Relaxed point defects in BaS2 (C2/c)

Each is one defect in a periodic cell, named by the atoms that it adds and removes. Nearby atoms may have rearranged, and its site needn't be the most stable one. Unless it was free, the lattice is the bulk crystal's, which may come from another functional.

One Ba vacancy (Ba15S32, charge -2), loosely relaxed in r2SCAN:
47
Lattice="0 9.5715 0 9.3514 4.7858 -0.0038 -0.7396 4.7858 -15.985" pbc="T T T"
S 5.38 8.779 -15.905
S 0.673 11.27 -15.864
S 0.683 6.502 -15.831
S 5.303 13.684 -15.841
Ba 2.886 7.925 -14.054
Ba 2.8 12.677 -13.967
Ba 7.543 15.058 -13.982
S 5.024 6.526 -12.204
S 0.411 8.89 -12.15
S 5.002 11.313 -12.172
S 0.391 13.456 -11.97
S 3.185 5.579 -11.917
S 3.201 10.306 -11.822
S 7.915 12.841 -11.679
S 7.934 17.26 -11.649
Ba 0.668 6.428 -10.111
Ba 5.457 8.945 -10.14
Ba 5.36 13.723 -10.049
Ba 0.722 11.144 -9.932
S 2.922 7.843 -8.214
S 7.566 10.28 -8.151
S 2.895 12.677 -8.117
S 7.521 15.039 -8.085
S 1.04 4.095 -7.787
S 5.692 6.522 -7.832
S 1.059 8.759 -7.767
S 5.706 11.267 -7.835
Ba 3.218 5.509 -5.983
Ba 7.892 7.859 -6.002
Ba 3.239 10.214 -5.988
Ba 7.884 12.641 -5.985
S 0.723 6.517 -4.181
S 5.395 8.786 -4.187
S 0.728 11.245 -4.206
S 5.394 13.664 -4.211
S 3.59 3.099 -3.88
S 8.265 5.497 -3.853
S 8.282 10.275 -3.906
S 3.576 7.854 -3.772
Ba 1.073 4.107 -2.009
Ba 5.779 11.23 -2.033
Ba 5.826 6.449 -1.913
Ba 1.028 8.939 -1.909
S 7.935 12.55 -0.285
S 3.272 5.504 -0.213
S 7.926 8.003 -0.245
S 3.287 10.316 -0.21

One Ba vacancy (Ba15S32, charge -1, atomic moments summing to 0.6 μB), relaxed in r2SCAN:
47
Lattice="0 9.5715 0 9.3514 4.7858 -0.0038 -0.7396 4.7858 -15.985" pbc="T T T"
S 0.67 11.254 -15.865
S 5.338 13.678 -15.859
S 0.648 6.478 -15.776
S 5.392 8.818 -15.847
Ba 2.873 7.921 -14.054
Ba 2.8 12.711 -14.032
Ba 7.529 15.047 -14.014
S 4.979 11.335 -12.198
S 5.017 16.07 -12.188
S 0.345 8.879 -12.122
S 0.36 13.507 -12.038
S 3.193 5.544 -11.889
S 3.201 10.322 -11.847
S 7.91 12.688 -11.806
S 7.956 17.275 -11.711
Ba 0.691 6.438 -10.062
Ba 5.464 8.952 -10.131
Ba 5.37 13.704 -10.028
Ba 0.754 11.206 -9.901
S 2.941 7.874 -8.233
S 7.576 10.277 -8.162
S 2.915 12.69 -8.124
S 7.559 15.04 -8.132
S 5.723 6.513 -7.873
S 5.716 11.263 -7.851
S 1.054 4.096 -7.801
S 1.071 8.781 -7.795
Ba 3.224 5.535 -5.974
Ba 7.89 7.867 -5.998
Ba 3.247 10.23 -5.985
Ba 7.894 12.637 -5.981
S 5.397 8.814 -4.169
S 0.726 11.24 -4.203
S 5.39 13.662 -4.195
S 0.712 6.491 -4.137
S 3.582 3.106 -3.866
S 8.261 5.497 -3.853
S 8.265 10.264 -3.852
S 3.575 7.888 -3.761
Ba 1.068 4.063 -1.987
Ba 5.759 11.26 -2.026
Ba 5.815 6.453 -1.931
Ba 1.023 8.933 -1.92
S 3.269 5.49 -0.207
S 7.927 7.905 -0.158
S 3.263 10.344 -0.215
S 7.918 12.578 -0.239

One S vacancy (Ba16S31, charge -2), loosely relaxed in r2SCAN:
47
Lattice="0 9.5715 0 9.3514 4.7858 -0.0038 -0.7396 4.7858 -15.985" pbc="T T T"
S 5.327 8.938 -15.808
S 0.629 11.263 -15.777
S 5.532 13.509 -15.83
Ba 2.842 12.77 -14.122
Ba 2.846 7.843 -14.048
Ba 7.494 10.27 -13.992
Ba 7.531 15.059 -13.998
S 0.339 8.815 -12.22
S 4.996 11.298 -12.184
S 0.335 13.674 -12.181
S 5.018 16.044 -12.163
S 3.19 10.309 -11.866
S 3.215 5.486 -11.799
S 7.888 7.89 -11.82
S 7.873 12.665 -11.819
Ba 0.722 6.503 -9.978
Ba 5.375 8.919 -9.999
Ba 0.723 11.262 -9.985
Ba 5.387 13.666 -9.942
S 2.92 7.882 -8.213
S 7.6 10.262 -8.214
S 2.908 12.606 -8.157
S 7.59 15.021 -8.151
S 1.067 4.069 -7.88
S 5.75 6.489 -7.867
S 1.075 8.873 -7.843
S 5.761 11.255 -7.833
Ba 3.2 5.521 -5.925
Ba 7.893 7.908 -5.925
Ba 3.379 10.137 -5.832
Ba 8.039 12.52 -5.798
S 0.737 11.251 -4.175
S 5.401 13.606 -4.179
S 0.97 6.565 -4.087
S 5.684 8.971 -4.038
S 3.395 7.787 -3.918
S 7.921 10.157 -3.881
S 3.57 3.102 -3.822
S 8.279 5.498 -3.791
Ba 0.965 4.26 -2.218
Ba 5.655 6.565 -2.179
Ba 1.158 8.843 -2.07
Ba 5.626 11.182 -1.944
S 3.204 5.47 -0.161
S 8.157 7.802 -0.12
S 7.912 12.709 -0.14
S 2.959 10.425 -0.028

One S vacancy (Ba16S31, charge -4), relaxed in r2SCAN:
47
Lattice="0 9.5715 0 9.3514 4.7858 -0.0038 -0.7396 4.7858 -15.985" pbc="T T T"
S 5.343 8.937 -15.85
S 0.685 11.248 -15.796
S 5.602 13.492 -15.839
Ba 2.858 7.846 -14.026
Ba 2.974 12.653 -13.977
Ba 7.357 10.337 -13.864
Ba 7.691 14.919 -13.83
S 0.301 4.101 -12.201
S 5.029 16.053 -12.182
S 0.677 8.975 -12.125
S 5.151 11.379 -12.057
S 2.924 10.192 -12.011
S 7.614 12.58 -11.878
S 3.214 5.516 -11.788
S 7.856 7.898 -11.779
Ba 0.558 6.637 -10.142
Ba 5.202 9.028 -10.126
Ba 0.742 11.223 -10.05
Ba 5.408 13.627 -10.014
S 2.855 7.892 -8.203
S 7.539 10.265 -8.204
S 2.87 12.617 -8.136
S 7.549 15.035 -8.12
S 1.043 4.117 -7.879
S 5.719 6.532 -7.861
S 1.023 8.886 -7.783
S 5.708 11.261 -7.784
Ba 3.198 5.519 -5.973
Ba 7.882 7.911 -5.968
Ba 3.355 10.121 -5.857
Ba 8.006 12.504 -5.834
S 0.743 11.261 -4.16
S 5.403 13.63 -4.182
S 0.969 6.587 -4.091
S 5.677 8.979 -4.052
S 3.398 7.77 -3.925
S 7.948 10.15 -3.892
S 3.587 3.09 -3.832
S 8.298 5.474 -3.799
Ba 0.987 4.288 -2.214
Ba 5.688 6.591 -2.151
Ba 1.206 8.835 -2.016
Ba 5.664 11.163 -1.897
S 3.249 5.456 -0.229
S 8.213 7.778 -0.159
S 3.149 10.313 -0.068
S 7.925 12.68 -0.116

One S vacancy (Ba16S31, charge -1, atomic moments summing to 0.6 μB), loosely relaxed in r2SCAN:
47
Lattice="0 9.5715 0 9.3514 4.7858 -0.0038 -0.7396 4.7858 -15.985" pbc="T T T"
S 5.514 13.531 -15.855
S 5.331 8.916 -15.819
S 0.654 11.248 -15.804
Ba 2.841 12.805 -14.117
Ba 2.856 7.842 -14.03
Ba 7.472 10.258 -13.96
Ba 7.532 15.067 -13.993
S 0.342 8.825 -12.205
S 4.994 11.312 -12.184
S 0.327 13.668 -12.175
S 5.026 16.054 -12.17
S 3.187 10.33 -11.861
S 3.222 5.505 -11.798
S 7.881 7.888 -11.807
S 7.873 12.67 -11.82
Ba 0.715 6.494 -9.992
Ba 5.364 8.913 -10.009
Ba 0.716 11.27 -9.994
Ba 5.391 13.687 -9.969
S 2.906 7.881 -8.189
S 7.583 10.265 -8.189
S 2.904 12.644 -8.166
S 7.585 15.032 -8.14
S 1.056 4.079 -7.857
S 5.744 6.493 -7.846
S 1.056 8.866 -7.821
S 5.742 11.268 -7.841
Ba 3.213 5.501 -5.957
Ba 7.912 7.885 -5.951
Ba 3.309 10.215 -5.937
Ba 7.956 12.565 -5.881
S 0.749 11.235 -4.167
S 5.399 13.616 -4.17
S 0.836 6.457 -4.079
S 5.554 8.932 -4.104
S 3.572 3.095 -3.852
S 3.525 7.845 -3.907
S 8.078 10.18 -3.819
S 8.297 15.038 -3.808
Ba 1.063 4.118 -2.082
Ba 5.75 6.512 -2.1
Ba 1.171 8.838 -2.039
Ba 5.602 11.193 -1.919
S 3.249 5.485 -0.174
S 7.922 12.711 -0.167
S 8.116 7.792 -0.112
S 2.95 10.468 -0.089

One S vacancy (Ba16S31, charge -3, atomic moments summing to 0.6 μB), loosely relaxed in r2SCAN:
47
Lattice="0 9.5715 0 9.3514 4.7858 -0.0038 -0.7396 4.7858 -15.985" pbc="T T T"
S 5.498 13.533 -15.857
S 5.351 8.936 -15.809
S 0.633 11.266 -15.798
Ba 2.821 12.804 -14.089
Ba 2.951 7.774 -13.981
Ba 7.501 15.072 -13.976
Ba 7.544 10.214 -13.919
S 0.346 8.821 -12.226
S 5.008 11.296 -12.195
S 0.469 4.151 -12.108
S 5.162 16.089 -12.076
S 3.098 5.446 -11.86
S 7.743 7.841 -11.891
S 3.198 10.309 -11.848
S 7.877 12.661 -11.806
Ba 0.747 6.474 -10.01
Ba 5.397 8.89 -10.021
Ba 0.654 11.325 -10.049
Ba 5.321 13.716 -10.004
S 2.921 7.877 -8.197
S 7.599 10.259 -8.196
S 2.89 12.611 -8.158
S 7.569 15.022 -8.151
S 1.056 4.072 -7.839
S 5.736 6.489 -7.832
S 1.081 8.887 -7.843
S 5.763 11.272 -7.835
Ba 3.196 5.515 -5.934
Ba 7.873 7.912 -5.924
Ba 3.378 10.137 -5.866
Ba 8.035 12.514 -5.827
S 0.734 11.256 -4.17
S 5.394 13.614 -4.175
S 0.969 6.576 -4.087
S 5.656 8.976 -4.045
S 3.397 7.774 -3.933
S 7.935 10.152 -3.885
S 3.565 3.096 -3.831
S 8.283 5.486 -3.794
Ba 0.952 4.267 -2.194
Ba 5.651 6.577 -2.145
Ba 1.195 8.836 -2.07
Ba 5.635 11.177 -1.945
S 3.201 5.449 -0.157
S 7.926 12.706 -0.176
S 8.106 7.795 -0.111
S 3.027 10.426 -0.079

One S vacancy (Ba16S31, charge -5, atomic moments summing to 0.6 μB), loosely relaxed in r2SCAN:
47
Lattice="0 9.5715 0 9.3514 4.7858 -0.0038 -0.7396 4.7858 -15.985" pbc="T T T"
S 5.386 8.941 -15.855
S 0.684 11.253 -15.815
S 5.614 13.493 -15.821
Ba 2.912 7.818 -13.945
Ba 2.929 12.709 -13.938
Ba 7.512 10.272 -13.827
Ba 7.685 14.937 -13.762
S 0.714 9.005 -12.128
S 5.161 11.383 -12.098
S 0.461 13.711 -12.111
S 5.144 16.084 -12.121
S 2.95 10.235 -12.028
S 7.759 7.849 -11.853
S 3.093 5.461 -11.847
S 7.608 12.554 -11.845
Ba 0.599 6.616 -10.185
Ba 5.254 9.003 -10.203
Ba 0.688 11.29 -10.102
Ba 5.347 13.68 -10.077
S 2.867 7.893 -8.196
S 7.552 10.253 -8.193
S 2.866 12.602 -8.101
S 7.539 15.022 -8.087
S 1.044 4.119 -7.847
S 5.716 6.541 -7.842
S 1.036 8.899 -7.784
S 5.724 11.262 -7.786
Ba 3.213 5.508 -5.987
Ba 7.87 7.921 -5.971
Ba 3.359 10.104 -5.877
Ba 8.028 12.468 -5.848
S 0.723 11.259 -4.189
S 5.409 13.61 -4.178
S 0.993 6.57 -4.11
S 5.65 8.975 -4.016
S 3.407 7.767 -3.918
S 7.913 10.134 -3.854
S 3.588 3.076 -3.839
S 8.273 5.475 -3.83
Ba 1 4.27 -2.184
Ba 5.686 6.579 -2.125
Ba 1.135 8.835 -2.028
Ba 5.626 11.178 -1.87
S 3.256 5.457 -0.223
S 8.2 7.727 -0.194
S 7.945 12.649 -0.151
S 2.921 10.473 -0.135

One interstitial Ba atom (Ba17S32, charge +2), loosely relaxed in r2SCAN:
49
Lattice="0 9.5715 0 9.3514 4.7858 -0.0038 -0.7396 4.7858 -15.985" pbc="T T T"
S 0.889 11.012 -15.958
S 0.649 6.394 -15.793
S 5.294 8.872 -15.822
S 5.489 13.575 -15.835
Ba 2.811 12.597 -14.198
Ba 2.254 8.429 -14.062
Ba 8.123 14.814 -14.035
Ba 4.952 15.961 -13.996
Ba 7.492 10.198 -13.932
S 2.304 5.665 -12.552
S -0.216 12.785 -12.507
S 4.988 11.498 -12.249
S 7.193 16.998 -11.983
S 3.169 10.549 -11.866
S 7.935 12.559 -11.767
S 0.333 8.886 -11.717
S 3.758 6.349 -11.213
Ba 5.246 9.03 -9.947
Ba 5.55 13.655 -9.879
Ba 0.832 6.455 -9.824
Ba 0.673 11.395 -9.834
S 7.625 10.208 -8.183
S 2.979 12.713 -8.161
S 2.907 7.996 -8.065
S 7.62 15.076 -8.073
S 5.785 6.557 -7.896
S 1.044 8.946 -7.757
S 5.804 11.242 -7.808
S 1.135 4.102 -7.72
Ba 3.339 5.581 -5.991
Ba 7.967 7.838 -5.963
Ba 3.267 10.323 -5.972
Ba 8.001 12.591 -5.978
S 5.465 8.887 -4.221
S 5.502 13.705 -4.237
S 0.807 6.415 -4.119
S 0.785 11.1 -4.149
S 3.678 3.178 -3.941
S 3.656 7.95 -3.785
S 8.342 10.233 -3.791
S 8.325 14.936 -3.793
Ba 1.173 3.924 -2.18
Ba 5.923 6.541 -2.158
Ba 5.789 11.297 -2.195
Ba 1.117 8.793 -2
S 3.482 5.412 -0.516
S 8.08 7.802 -0.166
S 3.332 10.411 -0.208
S 7.842 12.534 -0.042

One interstitial Ba atom (Ba17S32, charge +1, atomic moments summing to 0.6 μB), loosely relaxed in r2SCAN:
49
Lattice="0 9.5715 0 9.3514 4.7858 -0.0038 -0.7396 4.7858 -15.985" pbc="T T T"
S 0.919 11.046 -15.944
S 0.666 6.371 -15.837
S 5.312 8.872 -15.835
S 5.49 13.594 -15.831
Ba 2.248 8.409 -14.076
Ba 2.916 12.511 -14.083
Ba 8.172 14.858 -13.95
Ba 4.987 15.98 -13.952
Ba 7.453 10.275 -13.91
S 2.349 5.647 -12.566
S -0.22 12.91 -12.455
S 5.094 11.447 -12.158
S 3.031 10.399 -11.867
S 7.811 12.602 -11.866
S 7.206 17.053 -11.947
S 0.465 8.953 -11.741
S 3.76 6.273 -11.154
Ba 5.171 9.06 -9.999
Ba 0.744 6.504 -9.932
Ba 0.684 11.364 -9.884
Ba 5.57 13.576 -9.901
S 7.597 10.217 -8.184
S 2.858 7.969 -8.078
S 2.956 12.694 -8.145
S 7.606 15.063 -8.075
S 5.772 6.55 -7.909
S 1.118 4.125 -7.759
S 5.771 11.221 -7.768
S 1.012 8.939 -7.744
Ba 3.328 5.558 -6.028
Ba 7.964 7.836 -5.998
Ba 3.248 10.293 -5.981
Ba 7.977 12.587 -5.984
S 5.468 8.885 -4.226
S 5.494 13.714 -4.23
S 0.803 6.423 -4.142
S 0.786 11.117 -4.149
S 3.677 3.167 -3.947
S 3.666 7.926 -3.801
S 8.343 10.231 -3.813
S 8.334 14.936 -3.793
Ba 1.181 3.957 -2.167
Ba 5.796 11.301 -2.174
Ba 5.943 6.56 -2.137
Ba 1.14 8.788 -1.986
S 3.499 5.429 -0.527
S 8.104 7.87 -0.17
S 3.358 10.373 -0.191
S 7.863 12.537 -0.044

One interstitial S atom (Ba16S33, charge +2), loosely relaxed in r2SCAN:
49
Lattice="0 9.5715 0 9.3514 4.7858 -0.0038 -0.7396 4.7858 -15.985" pbc="T T T"
S 7.014 13.005 -15.954
S 5.44 8.94 -15.883
S 0.483 6.642 -15.84
S 5.229 13.961 -15.576
S 5.295 15.711 -14.322
Ba 2.732 7.962 -14.074
Ba 7.507 10.283 -13.958
Ba 2.717 12.642 -14.027
Ba 8.29 15.155 -13.856
S 5.005 11.358 -12.273
S 4.999 15.536 -12.286
S 0.248 13.518 -12.176
S 0.553 8.712 -11.891
S 3.216 10.345 -11.931
S 7.733 7.88 -11.801
S 7.99 12.686 -11.812
S 3.11 14.957 -11.821
Ba 5.323 8.973 -9.992
Ba 0.662 6.372 -9.877
Ba 0.724 11.263 -9.917
Ba 5.464 13.474 -9.871
S 2.884 7.9 -8.235
S 7.534 10.242 -8.153
S 7.565 15.057 -8.183
S 2.899 12.632 -8.123
S 5.697 6.477 -7.988
S 1.042 4.018 -7.757
S 1.026 8.836 -7.845
S 5.679 11.18 -7.749
Ba 3.227 5.542 -6.055
Ba 7.824 7.871 -6.008
Ba 3.17 10.224 -5.967
Ba 7.916 12.665 -6.017
S 5.41 13.702 -4.264
S 0.719 6.503 -4.224
S 0.685 11.272 -4.217
S 5.367 8.871 -4.103
S 3.601 3.158 -3.928
S 8.235 5.511 -3.86
S 8.262 10.312 -3.868
S 3.567 7.869 -3.774
Ba 1.126 4.112 -2.157
Ba 5.782 6.466 -2.119
Ba 1.028 8.924 -2.095
Ba 5.755 11.382 -2.13
S 3.397 5.49 -0.258
S 3.059 10.434 -0.205
S 7.977 12.638 -0.195
S 1.555 6.501 -0.078

One interstitial S atom (Ba16S33, charge -2), loosely relaxed in r2SCAN:
49
Lattice="0 9.5715 0 9.3514 4.7858 -0.0038 -0.7396 4.7858 -15.985" pbc="T T T"
S 6.335 13.2 -15.913
S 7.111 17.612 -15.934
S 0.529 11.227 -15.844
S 5.266 9.031 -15.742
S 4.704 15.141 -14.764
Ba 2.749 12.968 -14.223
Ba 7.399 10.602 -14.007
Ba 2.963 7.827 -13.905
Ba 7.428 15.297 -13.759
S 0.304 4.347 -12.198
S 4.879 11.475 -12.162
S 0.313 8.873 -12.134
S 3.085 10.457 -11.877
S 7.805 8.252 -11.788
S 7.826 12.781 -11.68
S 4.978 6.627 -11.602
S 3.173 5.596 -11.535
Ba 0.633 11.433 -10.094
Ba 0.663 6.608 -9.945
Ba 5.229 9.147 -9.941
Ba 5.327 13.7 -9.884
S 7.483 10.422 -8.164
S 7.545 15.186 -8.182
S 2.846 7.951 -8.092
S 2.846 12.596 -8.118
S 1.063 4.149 -7.845
S 5.699 6.58 -7.761
S 1.01 9.006 -7.837
S 5.643 11.363 -7.669
Ba 3.336 5.341 -5.951
Ba 7.889 8.059 -6.04
Ba 7.908 12.731 -5.99
Ba 3.172 10.211 -5.836
S 0.62 1.754 -4.271
S 0.79 6.536 -4.264
S 8.084 5.663 -4.151
S 5.436 8.833 -4.189
S 3.685 7.722 -4
S 5.495 13.49 -3.966
S 8.325 10.397 -3.804
S 3.642 12.577 -3.72
Ba 0.557 8.913 -2.07
Ba 1.202 4.103 -2.004
Ba 5.711 6.505 -1.975
Ba 5.816 11.08 -1.702
S 3.318 9.371 -1.232
S 8.542 7.015 -0.765
S 2.189 1.174 -0.116
S 3.175 5.526 -0.044

One interstitial S atom (Ba16S33, charge -4), loosely relaxed in r2SCAN:
49
Lattice="0 9.5715 0 9.3514 4.7858 -0.0038 -0.7396 4.7858 -15.985" pbc="T T T"
S 7.043 17.609 -15.967
S 6.284 13.137 -15.86
S 0.502 11.232 -15.778
S 5.22 9.056 -15.681
S 4.634 15.213 -14.815
Ba 2.767 12.949 -14.263
Ba 7.356 10.535 -13.97
Ba 2.893 7.817 -13.905
Ba 7.368 15.257 -13.826
S 0.292 4.308 -12.178
S 0.258 8.845 -12.119
S 4.858 11.442 -12.11
S 7.804 8.173 -11.788
S 3.077 10.401 -11.831
S 7.777 12.742 -11.661
S 4.941 6.6 -11.612
S 3.14 5.563 -11.537
Ba 0.632 11.398 -10.064
Ba 0.629 6.577 -9.895
Ba 5.236 9.082 -9.884
Ba 5.31 13.706 -9.851
S 2.851 12.579 -8.156
S 7.548 15.15 -8.203
S 2.818 7.921 -8.112
S 7.5 10.288 -8.104
S 1.059 4.106 -7.851
S 0.986 8.985 -7.852
S 5.713 6.551 -7.745
S 5.676 11.316 -7.714
Ba 7.859 12.693 -5.915
Ba 3.384 5.242 -5.826
Ba 8.041 7.841 -5.832
Ba 3.143 10.246 -5.791
S 0.909 1.852 -4.153
S 0.773 6.513 -4.205
S 5.484 8.863 -4.217
S 7.774 5.414 -4.094
S 3.739 7.74 -4.028
S 5.602 13.66 -3.994
S 3.432 12.51 -3.836
S 8.31 10.364 -3.738
Ba 0.455 9.04 -2.173
Ba 1.225 4.053 -2.056
Ba 5.737 6.463 -2.028
Ba 5.637 11.229 -1.854
S 3.272 9.309 -1.226
S 8.567 7.04 -0.625
S 2.159 10.683 -0.09
S 3.134 5.499 -0.011

One interstitial S atom (Ba16S33, charge +1, atomic moments summing to 0.6 μB), loosely relaxed in r2SCAN:
49
Lattice="0 9.5715 0 9.3514 4.7858 -0.0038 -0.7396 4.7858 -15.985" pbc="T T T"
S 0.85 11.36 -15.961
S 0.702 6.543 -15.913
S 5.438 8.927 -15.925
S 5.494 13.717 -15.93
Ba 2.864 7.991 -14.176
Ba 7.874 15.078 -14.178
Ba 7.553 10.309 -14.078
Ba 2.922 12.759 -14.018
S 4.902 15.31 -13.347
S 0.469 8.817 -12.175
S 5.059 11.266 -12.21
S 0.172 4.014 -12.127
S 7.654 7.835 -11.988
S 7.929 12.764 -11.987
S 3.258 10.294 -11.889
S 4.134 6.376 -11.557
S 2.771 14.494 -11.138
Ba 0.676 11.27 -10.065
Ba 5.374 8.966 -9.966
Ba 5.556 13.547 -9.98
Ba 0.466 6.578 -9.924
S 2.851 7.899 -8.239
S 2.872 12.626 -8.181
S 7.61 15.064 -8.183
S 7.506 10.294 -8.113
S 1.054 4.055 -7.855
S 5.746 6.471 -7.919
S 1.028 8.91 -7.85
S 5.666 11.284 -7.787
Ba 3.253 5.503 -6.067
Ba 7.905 7.886 -6.004
Ba 3.183 10.25 -5.993
Ba 7.906 12.696 -5.976
S 0.759 6.507 -4.252
S 0.749 1.746 -4.214
S 5.428 4.152 -4.228
S 5.412 8.905 -4.239
S 3.643 3.137 -3.915
S 8.306 5.537 -3.879
S 3.628 7.892 -3.896
S 8.315 10.307 -3.877
Ba 1.195 4.165 -2.108
Ba 5.848 6.557 -2.095
Ba 1.135 8.936 -2.105
Ba 5.824 11.336 -2.085
S 3.424 5.569 -0.269
S 8.052 7.914 -0.292
S 3.288 10.342 -0.268
S 8.022 12.728 -0.271

One interstitial S atom (Ba16S33, charge -1, atomic moments summing to 0.6 μB), loosely relaxed in r2SCAN:
49
Lattice="0 9.5715 0 9.3514 4.7858 -0.0038 -0.7396 4.7858 -15.985" pbc="T T T"
S 6.266 13.183 -15.961
S 5.319 9.014 -15.783
S 0.594 11.269 -15.835
S 4.499 15.185 -14.807
Ba 7.451 10.561 -14.039
Ba 2.757 12.823 -13.973
Ba 2.891 7.973 -13.892
Ba 7.404 15.258 -13.88
S 0.275 4.3 -12.183
S 0.278 8.955 -12.173
S 4.926 11.369 -12.117
S 4.949 6.574 -11.786
S 7.789 8.159 -11.845
S 3.114 10.401 -11.762
S 7.805 12.817 -11.766
S 3.14 5.581 -11.575
Ba 0.634 6.625 -9.966
Ba 0.606 11.424 -10.035
Ba 5.281 9.021 -9.93
Ba 5.318 13.697 -9.909
S 7.51 10.35 -8.16
S 7.53 15.144 -8.161
S 2.833 7.917 -8.096
S 2.829 12.65 -8.113
S 1.025 4.166 -7.823
S 5.684 6.551 -7.773
S 1.007 8.981 -7.83
S 5.666 11.318 -7.735
Ba 3.284 5.408 -5.95
Ba 7.871 7.984 -5.995
Ba 7.906 12.682 -6.013
Ba 3.193 10.236 -5.915
S 0.763 6.474 -4.277
S 0.679 1.738 -4.241
S 8.196 5.558 -4.064
S 5.361 8.849 -4.118
S 5.462 13.528 -4.088
S 3.56 7.823 -3.859
S 8.31 10.325 -3.816
S 3.656 12.563 -3.736
Ba 5.763 6.446 -2.055
Ba 0.837 8.844 -2.115
Ba 1.248 4.136 -2.032
Ba 5.913 11.195 -1.824
S 8.516 7.12 -0.757
S 3.445 9.657 -0.726
S 1.95 1.401 -0.087
S 3.25 5.596 -0.076
S 7.92 12.837 -0.053

One interstitial S atom (Ba16S33, charge -3, atomic moments summing to 0.6 μB), loosely relaxed in r2SCAN:
49
Lattice="0 9.5715 0 9.3514 4.7858 -0.0038 -0.7396 4.7858 -15.985" pbc="T T T"
S 6.289 13.16 -15.876
S 7.054 17.593 -15.936
S 0.495 11.207 -15.817
S 5.221 9.03 -15.703
S 4.648 15.153 -14.78
Ba 2.739 12.932 -14.244
Ba 7.352 10.547 -13.976
Ba 2.909 7.804 -13.902
Ba 7.381 15.257 -13.789
S 0.283 4.313 -12.185
S 0.277 8.857 -12.126
S 4.852 11.437 -12.127
S 7.793 8.19 -11.78
S 3.068 10.405 -11.84
S 7.794 12.754 -11.676
S 4.935 6.606 -11.605
S 3.14 5.56 -11.532
Ba 0.627 11.408 -10.069
Ba 0.638 6.591 -9.916
Ba 5.223 9.101 -9.897
Ba 5.313 13.692 -9.872
S 7.538 15.154 -8.188
S 2.826 7.922 -8.087
S 7.481 10.356 -8.127
S 2.843 12.585 -8.127
S 1.06 4.131 -7.841
S 0.993 8.985 -7.834
S 5.698 6.55 -7.745
S 5.649 11.341 -7.681
Ba 3.356 5.281 -5.875
Ba 7.95 7.959 -5.947
Ba 7.885 12.705 -5.936
Ba 3.145 10.219 -5.798
S 0.749 1.805 -4.214
S 0.79 6.522 -4.216
S 5.465 8.854 -4.202
S 7.913 5.54 -4.129
S 3.73 7.72 -4.019
S 5.565 13.551 -3.937
S 8.326 10.372 -3.766
S 3.558 12.53 -3.774
Ba 0.471 8.96 -2.102
Ba 1.211 4.055 -2.038
Ba 5.727 6.472 -2.003
Ba 5.73 11.115 -1.756
S 3.273 9.311 -1.234
S 8.546 7.016 -0.67
S 2.161 10.69 -0.104
S 3.137 5.495 -0.031

Ba in place of one S atom (Ba17S31, charge +2), loosely relaxed in r2SCAN:
48
Lattice="0 9.5715 0 9.3514 4.7858 -0.0038 -0.7396 4.7858 -15.985" pbc="T T T"
S 0.8 11.262 -15.96
S 7.647 17.912 -15.908
S 5.662 13.48 -15.82
Ba 0.287 6.363 -14.321
Ba 2.891 12.852 -14.164
Ba 3.26 8.16 -14.132
Ba 7.601 15.229 -14.087
Ba 6.597 10.133 -13.575
S 0.28 8.826 -12.364
S 5.011 6.531 -12.258
S 0.14 4.08 -12.219
S 7.786 12.655 -12.066
S 3.097 5.715 -12.048
S 4.453 11.299 -11.895
S 7.725 7.868 -11.746
S 2.841 10.02 -11.625
Ba 0.654 6.556 -9.975
Ba 5.313 13.748 -10.025
Ba 0.57 11.311 -9.935
Ba 5.214 8.838 -9.839
S 2.868 12.667 -8.255
S 7.526 10.263 -8.24
S 7.542 14.951 -8.171
S 2.822 7.79 -8.092
S 1.044 4.131 -7.91
S 5.712 11.321 -7.905
S 5.728 6.417 -7.821
S 1.012 8.866 -7.834
Ba 7.991 7.825 -6.05
Ba 3.268 10.252 -6.06
Ba 3.279 5.378 -5.993
Ba 7.938 12.54 -5.978
S 5.523 8.875 -4.313
S 0.835 11.27 -4.213
S 5.503 13.573 -4.17
S 0.817 6.341 -4.145
S 3.742 7.866 -3.933
S 3.697 12.589 -3.869
S 8.413 15.012 -3.908
S 8.368 10.153 -3.742
Ba 5.97 6.496 -2.195
Ba 1.285 8.842 -2.201
Ba 1.314 4.024 -2.065
Ba 5.769 11.126 -2.074
S 3.173 10.651 -0.254
S 3.491 5.669 -0.22
S 6.337 4.015 -0.132
S 8.199 7.641 -0.045

Ba in place of one S atom (Ba17S31, charge -2), loosely relaxed in r2SCAN:
48
Lattice="0 9.5715 0 9.3514 4.7858 -0.0038 -0.7396 4.7858 -15.985" pbc="T T T"
S 0.752 11.293 -15.905
S 5.626 13.506 -15.863
Ba 0.346 6.51 -13.955
Ba 3.287 8.17 -13.957
Ba 2.909 12.635 -13.832
Ba 7.655 14.978 -13.81
Ba 6.844 9.658 -13.51
S 0.665 8.963 -12.257
S 2.828 5.639 -12.242
S 5.246 6.731 -12.151
S 0.414 13.695 -12.153
S 7.469 12.383 -12.068
S 2.902 10.257 -11.867
S 5.024 11.365 -11.929
S 7.549 17.156 -11.642
Ba 0.553 6.582 -10.17
Ba 5.311 13.866 -10.234
Ba 0.619 11.289 -10.103
Ba 5.166 8.952 -9.965
S 7.493 10.293 -8.16
S 2.871 12.719 -8.234
S 2.792 7.84 -8.124
S 7.523 14.979 -8.104
S 1.028 4.15 -7.864
S 5.718 6.485 -7.789
S 0.979 8.893 -7.782
S 5.694 11.384 -7.837
Ba 7.971 7.845 -6.077
Ba 3.24 10.297 -6.111
Ba 3.249 5.44 -6.042
Ba 7.935 12.54 -5.973
S 5.482 8.961 -4.307
S 0.805 11.256 -4.226
S 5.498 13.659 -4.217
S 0.796 6.323 -4.091
S 3.687 7.963 -3.932
S 3.692 12.665 -3.943
S 8.373 15.025 -3.882
S 8.333 10.134 -3.737
Ba 5.92 6.574 -2.141
Ba 1.207 8.87 -2.067
Ba 5.666 11.192 -1.962
Ba 1.303 3.958 -1.936
S 2.819 11.021 -0.473
S 3.401 5.67 -0.315
S 8.031 12.727 -0.26
S 6.149 4.124 -0.169
S 8.158 7.65 -0.114
